Relaxed surfaces of Fe3B2O6 (Pnnm)

Miller indices refer to the conventional cell with roughly a = 4.6 Å, b = 5.5 Å, c = 8.6 Å. A slab's termination, or an adsorbate's site, needn't be the most stable one. Unless it was free, the lattice is the bulk crystal's, which may come from another functional.

A (011) slab with O2H added as an adsorbate (B16Fe24HO50, net moment 1 μB), relaxed in r2SCAN+U with the first 28 atoms held:
91
Lattice="9.1954 0 0 0 10.223 0 0 0 22.1171" pbc="T T F"
O 3.605 1.999 6.035
O 8.203 1.998 6.038
O 1.725 3.515 5.98
O 6.325 3.515 5.978
O 3.283 7.11 6.035
O 7.882 7.11 6.035
O 0.566 8.626 5.981
O 5.162 8.626 5.978
Fe 4.555 0.243 6.272
Fe 9.155 0.243 6.273
B 2.292 2.295 6.269
B 6.891 2.295 6.271
Fe 2.333 5.355 6.271
Fe 6.931 5.355 6.272
B -0.001 7.405 6.268
B 4.595 7.406 6.269
O 1.494 1.407 6.998
O 6.09 1.407 6.996
O 0.798 6.518 6.998
O 5.396 6.519 6.995
Fe 0.126 3.093 7.367
Fe 4.723 3.093 7.365
Fe 2.166 8.203 7.368
Fe 6.763 8.205 7.363
O 3.327 4.678 7.932
O 7.924 4.677 7.932
O 3.562 9.788 7.932
O 8.159 9.788 7.932
B 2.575 3.792 8.711
B 7.175 3.785 8.703
B 4.313 8.896 8.702
B 8.909 8.89 8.697
Fe 2.264 0.809 8.943
O 5.83 3.949 8.894
O 1.231 3.955 8.915
Fe 4.632 5.915 8.944
O 1.059 9.048 8.888
O 5.656 9.059 8.892
Fe 6.865 0.812 8.953
Fe 0.039 5.908 8.971
O 3.261 2.659 9.113
O 7.863 2.66 9.12
O 3.626 7.762 9.111
O 8.227 7.759 9.109
O 0.935 1.25 10.462
O 5.541 1.266 10.496
O 5.947 6.362 10.492
O 1.323 6.316 10.572
Fe 2.302 8.212 10.643
Fe 4.569 3.124 10.66
Fe 9.173 3.111 10.689
O 3.369 5.054 10.722
O 7.981 5.072 10.74
Fe 6.921 8.225 10.66
O 3.516 10.19 10.694
O 8.098 10.189 10.701
B 0.248 0.125 10.884
B 4.857 0.13 10.898
B 6.634 5.233 10.919
B 2.036 5.2 10.983
O 5.871 4.352 11.684
O 0.998 9.457 11.654
O 5.608 9.463 11.668
O 1.327 4.296 11.796
Fe 2.402 0.811 12.2
Fe 6.979 0.839 12.231
Fe 4.49 5.982 12.202
Fe 9.07 5.931 12.284
O 8.331 2.522 12.589
O 3.749 2.568 12.634
O 7.691 7.623 12.612
O 3.104 7.698 12.572
B 9.142 1.622 13.287
B 2.31 6.802 13.288
Fe 0.016 8.809 13.337
B 4.555 1.657 13.354
O 1.266 1.896 13.444
Fe 6.826 3.689 13.381
B 6.887 6.75 13.351
Fe 4.633 8.822 13.351
Fe 2.33 3.646 13.501
O 2.894 5.582 13.534
O 3.99 0.433 13.601
O 8.571 0.411 13.604
O 5.867 1.941 13.565
O 1.003 7.073 13.56
O 5.574 7.057 13.581
O 7.446 5.529 13.651
O 2.202 3.584 15.387
O 3.633 3.794 15.407
H 3.684 4.765 15.431

A (011) slab with O2H added as an adsorbate (B16Fe24HO50, net moment 1 μB), relaxed in r2SCAN+U with the first 28 atoms held:
91
Lattice="9.1954 0 0 0 10.223 0 0 0 22.1171" pbc="T T F"
O 3.605 1.999 6.035
O 8.203 1.998 6.038
O 1.725 3.515 5.98
O 6.325 3.515 5.978
O 3.283 7.11 6.035
O 7.882 7.11 6.035
O 0.566 8.626 5.981
O 5.162 8.626 5.978
Fe 4.555 0.243 6.272
Fe 9.155 0.243 6.273
B 2.292 2.295 6.269
B 6.891 2.295 6.271
Fe 2.333 5.355 6.271
Fe 6.931 5.355 6.272
B -0.001 7.405 6.268
B 4.595 7.406 6.269
O 1.494 1.407 6.998
O 6.09 1.407 6.996
O 0.798 6.518 6.998
O 5.396 6.519 6.995
Fe 0.126 3.093 7.367
Fe 4.723 3.093 7.365
Fe 2.166 8.203 7.368
Fe 6.763 8.205 7.363
O 3.327 4.678 7.932
O 7.924 4.677 7.932
O 3.562 9.788 7.932
O 8.159 9.788 7.932
B 2.576 3.792 8.711
B 7.17 3.787 8.699
B 4.315 8.898 8.703
B 8.911 8.89 8.695
Fe 2.265 0.809 8.942
O 1.23 3.955 8.908
O 5.828 3.95 8.895
Fe 4.637 5.914 8.949
O 1.059 9.048 8.887
O 5.659 9.066 8.893
Fe 6.863 0.81 8.957
Fe 0.036 5.91 8.965
O 3.261 2.662 9.126
O 7.856 2.656 9.109
O 3.632 7.764 9.113
O 8.227 7.759 9.107
O 0.939 1.248 10.457
O 5.54 1.28 10.514
O 5.952 6.357 10.499
O 1.329 6.328 10.555
Fe 2.312 8.212 10.65
Fe 4.55 3.132 10.692
Fe 9.151 3.092 10.668
O 3.375 5.06 10.719
O 7.986 5.065 10.738
Fe 6.926 8.222 10.66
O 3.526 10.186 10.693
O 8.1 10.193 10.709
B 0.251 0.124 10.886
B 4.867 0.135 10.902
B 6.638 5.226 10.921
B 2.041 5.211 10.95
O 1.31 4.293 11.737
O 5.883 4.341 11.689
O 1.003 9.457 11.655
O 5.618 9.463 11.665
Fe 2.431 0.805 12.193
Fe 4.506 5.959 12.231
Fe 6.973 0.836 12.252
Fe 9.071 5.938 12.282
O 8.363 2.494 12.599
O 7.706 7.632 12.604
O 3.122 7.662 12.579
O 3.717 2.642 12.738
B 9.148 1.578 13.309
B 2.329 6.764 13.299
B 6.899 6.763 13.344
Fe 0.04 8.796 13.343
Fe 4.635 8.825 13.341
B 4.545 1.701 13.37
Fe 6.878 3.693 13.385
O 1.285 1.811 13.451
Fe 2.103 3.678 13.461
O 2.91 5.538 13.549
O 4.011 0.449 13.58
O 8.552 0.383 13.633
O 5.867 1.972 13.572
O 7.455 5.541 13.638
O 1.023 7.059 13.559
O 5.59 7.074 13.581
O 0.884 4.096 14.899
O 2.116 3.737 15.604
H 2.474 4.617 15.808

A (011) slab with O2H added as an adsorbate (B16Fe24HO50, net moment 1 μB), relaxed in r2SCAN+U with the first 28 atoms held:
91
Lattice="9.1954 0 0 0 10.223 0 0 0 22.1171" pbc="T T F"
O 3.605 1.999 6.035
O 8.203 1.998 6.038
O 1.725 3.515 5.98
O 6.325 3.515 5.978
O 3.283 7.11 6.035
O 7.882 7.11 6.035
O 0.566 8.626 5.981
O 5.162 8.626 5.978
Fe 4.555 0.243 6.272
Fe 9.155 0.243 6.273
B 2.292 2.295 6.269
B 6.891 2.295 6.271
Fe 2.333 5.355 6.271
Fe 6.931 5.355 6.272
B -0.001 7.405 6.268
B 4.595 7.406 6.269
O 1.494 1.407 6.998
O 6.09 1.407 6.996
O 0.798 6.518 6.998
O 5.396 6.519 6.995
Fe 0.126 3.093 7.367
Fe 4.723 3.093 7.365
Fe 2.166 8.203 7.368
Fe 6.763 8.205 7.363
O 3.327 4.678 7.932
O 7.924 4.677 7.932
O 3.562 9.788 7.932
O 8.159 9.788 7.932
B 2.576 3.802 8.729
B 7.173 3.771 8.688
B 4.308 8.894 8.704
B 8.914 8.892 8.695
O 5.836 3.939 8.909
O 1.23 3.979 8.944
Fe 0.028 5.919 8.93
O 1.062 9.037 8.882
O 5.654 9.047 8.883
Fe 2.279 0.804 8.951
Fe 6.867 0.807 8.96
Fe 4.625 5.913 8.95
O 7.877 2.645 9.063
O 3.262 2.673 9.133
O 8.228 7.748 9.087
O 3.62 7.764 9.123
O 0.964 1.217 10.439
O 5.551 1.242 10.491
O 5.925 6.357 10.483
O 1.273 6.408 10.59
Fe 6.895 8.227 10.602
Fe 4.563 3.089 10.711
Fe 9.166 3.052 10.68
Fe 2.354 8.253 10.687
O 8.125 10.148 10.673
O 3.533 10.162 10.714
O 3.325 5.103 10.757
O 7.97 5.111 10.763
B 0.269 0.107 10.882
B 4.874 0.111 10.91
B 6.603 5.242 10.932
B 2.001 5.275 10.987
O 5.879 4.368 11.731
O 1.01 9.443 11.671
O 5.635 9.429 11.661
O 1.232 4.451 11.815
Fe 2.394 0.852 12.233
Fe 9.093 5.939 12.209
Fe 7.068 0.786 12.251
Fe 4.477 5.896 12.31
O 8.398 2.433 12.404
O 7.803 7.557 12.496
O 3.785 2.533 12.617
O 3.133 7.619 12.662
B 4.587 1.622 13.312
B 6.995 6.719 13.285
Fe 4.667 8.794 13.344
Fe 6.974 3.553 13.354
B 2.329 6.727 13.374
Fe 0.03 8.895 13.373
O 1.319 1.871 13.501
O 5.903 1.887 13.54
Fe 2.18 3.647 13.539
O 0.982 7.014 13.512
O 4.026 0.392 13.587
B 9.107 1.783 13.579
O 7.625 5.504 13.575
O 5.707 7.019 13.555
O 8.559 0.437 13.704
O 2.892 5.527 13.712
O 8.589 2.67 14.768
O 0.344 3.787 14.921
H 8.943 4.555 14.886

A (011) slab with O2H added as an adsorbate (B16Fe24HO50, net moment 1 μB), relaxed in r2SCAN+U with the first 28 atoms held:
91
Lattice="9.1954 0 0 0 10.223 0 0 0 22.1171" pbc="T T F"
O 3.605 1.999 6.035
O 8.203 1.998 6.038
O 1.725 3.515 5.98
O 6.325 3.515 5.978
O 3.283 7.11 6.035
O 7.882 7.11 6.035
O 0.566 8.626 5.981
O 5.162 8.626 5.978
Fe 4.555 0.243 6.272
Fe 9.155 0.243 6.273
B 2.292 2.295 6.269
B 6.891 2.295 6.271
Fe 2.333 5.355 6.271
Fe 6.931 5.355 6.272
B -0.001 7.405 6.268
B 4.595 7.406 6.269
O 1.494 1.407 6.998
O 6.09 1.407 6.996
O 0.798 6.518 6.998
O 5.396 6.519 6.995
Fe 0.126 3.093 7.367
Fe 4.723 3.093 7.365
Fe 2.166 8.203 7.368
Fe 6.763 8.205 7.363
O 3.327 4.678 7.932
O 7.924 4.677 7.932
O 3.562 9.788 7.932
O 8.159 9.788 7.932
B 2.57 3.789 8.702
B 7.175 3.78 8.698
B 4.308 8.886 8.696
B 8.909 8.906 8.72
Fe 2.269 0.809 8.929
Fe 6.863 0.801 8.942
O 5.831 3.942 8.898
O 1.227 3.951 8.893
O 5.65 9.042 8.892
O 1.06 9.069 8.923
Fe 0.023 5.912 8.958
Fe 4.618 5.917 8.965
O 7.866 2.645 9.086
O 3.254 2.653 9.104
O 3.608 7.767 9.111
O 8.226 7.767 9.115
O 5.535 1.238 10.451
O 1.017 1.256 10.543
O 1.324 6.369 10.508
O 5.909 6.356 10.515
Fe 4.591 3.121 10.639
Fe 9.129 3.097 10.679
O 3.352 5.071 10.724
O 7.94 5.074 10.733
Fe 2.311 8.205 10.68
Fe 6.919 8.191 10.663
O 3.498 10.196 10.738
O 8.163 10.16 10.7
B 4.859 0.121 10.891
B 2.008 5.229 10.93
B 6.596 5.228 10.939
B 0.283 0.142 10.952
O 5.851 4.341 11.72
O 1.253 4.356 11.699
O 5.608 9.448 11.658
O 1.046 9.527 11.788
Fe 2.356 0.861 12.215
Fe 9.059 5.961 12.235
Fe 7.021 0.789 12.251
Fe 4.429 5.881 12.293
O 8.323 2.423 12.434
O 3.651 2.444 12.484
O 3.068 7.621 12.611
O 7.672 7.608 12.629
B 4.486 1.597 13.239
Fe 4.63 8.741 13.298
O 1.271 1.821 13.443
Fe 6.934 3.591 13.363
B 6.894 6.709 13.369
B 2.252 6.755 13.359
Fe 9.13 8.859 13.429
O 3.876 0.364 13.501
O 5.771 1.88 13.503
Fe 2.069 3.686 13.483
B 9.029 1.762 13.581
O 5.573 6.995 13.59
O 0.946 7.086 13.589
O 8.481 0.43 13.728
O 2.804 5.531 13.652
O 7.484 5.501 13.684
O 8.604 2.638 14.792
H 8.934 4.545 14.774
O 0.338 3.78 14.878

A (011) slab with O2H added as an adsorbate (B16Fe24HO50, net moment 1 μB), relaxed in r2SCAN+U with the first 28 atoms held:
91
Lattice="9.1954 0 0 0 10.223 0 0 0 22.1171" pbc="T T F"
O 3.605 1.999 6.035
O 8.203 1.998 6.038
O 1.725 3.515 5.98
O 6.325 3.515 5.978
O 3.283 7.11 6.035
O 7.882 7.11 6.035
O 0.566 8.626 5.981
O 5.162 8.626 5.978
Fe 4.555 0.243 6.272
Fe 9.155 0.243 6.273
B 2.292 2.295 6.269
B 6.891 2.295 6.271
Fe 2.333 5.355 6.271
Fe 6.931 5.355 6.272
B -0.001 7.405 6.268
B 4.595 7.406 6.269
O 1.494 1.407 6.998
O 6.09 1.407 6.996
O 0.798 6.518 6.998
O 5.396 6.519 6.995
Fe 0.126 3.093 7.367
Fe 4.723 3.093 7.365
Fe 2.166 8.203 7.368
Fe 6.763 8.205 7.363
O 3.327 4.678 7.932
O 7.924 4.677 7.932
O 3.562 9.788 7.932
O 8.159 9.788 7.932
B 2.58 3.786 8.706
B 7.166 3.785 8.699
B 4.313 8.907 8.72
B 8.904 8.881 8.692
Fe 2.274 0.8 8.932
Fe 6.859 0.813 8.937
O 1.234 3.945 8.89
O 5.825 3.95 8.9
O 1.051 9.028 8.89
O 5.657 9.078 8.922
Fe 0.017 5.914 8.956
Fe 4.616 5.915 8.962
O 7.851 2.644 9.079
O 3.269 2.658 9.123
O 3.628 7.774 9.124
O 8.201 7.759 9.1
O 0.939 1.211 10.405
O 1.318 6.366 10.507
O 5.902 6.371 10.509
O 5.6 1.282 10.56
Fe 0.015 3.086 10.614
Fe 4.521 3.126 10.713
O 3.342 5.07 10.735
O 7.931 5.083 10.729
Fe 2.318 8.207 10.674
Fe 6.905 8.192 10.664
O 3.568 10.181 10.731
O 8.098 10.166 10.725
B 0.262 0.112 10.885
B 4.895 0.15 10.949
B 1.998 5.229 10.931
B 6.588 5.24 10.93
O 1.235 4.345 11.686
O 5.839 4.365 11.72
O 0.996 9.456 11.675
O 5.671 9.52 11.761
Fe 2.369 0.836 12.221
Fe 7.054 0.814 12.233
Fe 9.049 5.954 12.225
O 8.238 2.383 12.315
Fe 4.425 5.901 12.3
O 3.725 2.524 12.641
O 3.07 7.62 12.629
O 7.667 7.622 12.618
B 4.522 1.601 13.31
Fe 6.91 3.623 13.339
Fe 9.186 8.833 13.348
O 1.189 1.847 13.411
B 2.253 6.742 13.359
B 6.884 6.732 13.366
Fe 4.589 8.777 13.366
O 5.867 1.837 13.459
B 8.996 1.779 13.515
Fe 2.082 3.649 13.477
O 3.953 0.388 13.625
O 8.407 0.413 13.612
O 2.795 5.516 13.646
O 5.569 7.023 13.592
O 0.942 7.069 13.584
O 7.473 5.521 13.68
O 8.487 2.657 14.682
H 8.871 4.544 14.773
O 0.253 3.76 14.858
